Relaxed crystal structures

Y6Al3O (Cmc21), relaxed in r2SCAN+rVV10:
{"group": "Cmc2_1", "cell": {"a": 11.772, "b": 13.943, "c": 6.183}, "sites": [["Y", "4a", 0, 0.0885, 0], ["Y", "4a", 0, 0.3064, 0.2869], ["Y", "8b", 0.1589, 0.2936, 0.8], ["Y", "8b", 0.2258, 0.4572, 0.3224], ["Al", "4a", 0, 0.4837, 0.5912], ["Al", "8b", 0.1128, 0.1214, 0.4716], ["O", "4a", 0, 0.2504, 0.9604]]}

Ni6CuAl (P4/mmm), relaxed in r2SCAN+rVV10:
{"group": "P4/mmm", "cell": {"a": 3.498, "c": 7.02}, "sites": [["Ni", "1a", 0, 0, 0], ["Ni", "1b", 0, 0, 0.5], ["Ni", "4i", 0, 0.5, 0.2483], ["Cu", "1c", 0.5, 0.5, 0], ["Al", "1d", 0.5, 0.5, 0.5]]}

Fe4Co5 (I4/mmm), relaxed in r2SCAN+rVV10:
{"group": "I4/mmm", "cell": {"a": 8.467, "c": 2.815}, "sites": [["Fe", "8h", 0.3348, 0.3348, 0], ["Co", "2a", 0, 0, 0], ["Co", "8i", 0.333, 0, 0]]}

Fe4Co5 (I4/mmm), relaxed in r2SCAN+rVV10:
{"group": "I4/mmm", "cell": {"a": 2.822, "c": 25.406}, "sites": [["Co", "2a", 0, 0, 0], ["Fe", "4e", 0, 0, 0.4441], ["Co", "4e", 0, 0, 0.111], ["Fe", "4e", 0, 0, 0.3324], ["Co", "4e", 0, 0, 0.2216]]}

TiBO3 (R-3c), relaxed in r2SCAN+rVV10:
{"group": "R-3c", "cell": {"a": 4.664, "c": 14.854}, "sites": [["Ti", "6b", 0, 0, 0], ["B", "6a", 0, 0, 0.25], ["O", "18e", 0.2954, 0, 0.25]]}

Fe4AlGe (C2/m), relaxed in r2SCAN+rVV10:
{"group": "C2/m", "cell": {"a": 8.734, "b": 4.071, "c": 5.135, "beta": 126.13}, "sites": [["Fe", "4i", 0.3312, 0, 0.01], ["Fe", "4i", 0.3354, 0, 0.5187], ["Al", "2a", 0, 0, 0], ["Ge", "2c", 0, 0, 0.5]]}

Fe4AlGe (P3m1), relaxed in r2SCAN+rVV10:
{"group": "P3m1", "cell": {"a": 4.077, "c": 5.038}, "sites": [["Fe", "1a", 0, 0, 0], ["Fe", "1b", "1/3", "2/3", 0.1793], ["Al", "1c", "2/3", "1/3", 0.2952], ["Fe", "1a", 0, 0, 0.4973], ["Ge", "1b", "1/3", "2/3", 0.6868], ["Fe", "1c", "2/3", "1/3", 0.8024]]}

MnNi3 (Pm-3m), relaxed in r2SCAN+rVV10:
{"group": "Pm-3m", "cell": {"a": 3.535}, "sites": [["Mn", "1a", 0, 0, 0], ["Ni", "3c", 0, 0.5, 0.5]]}
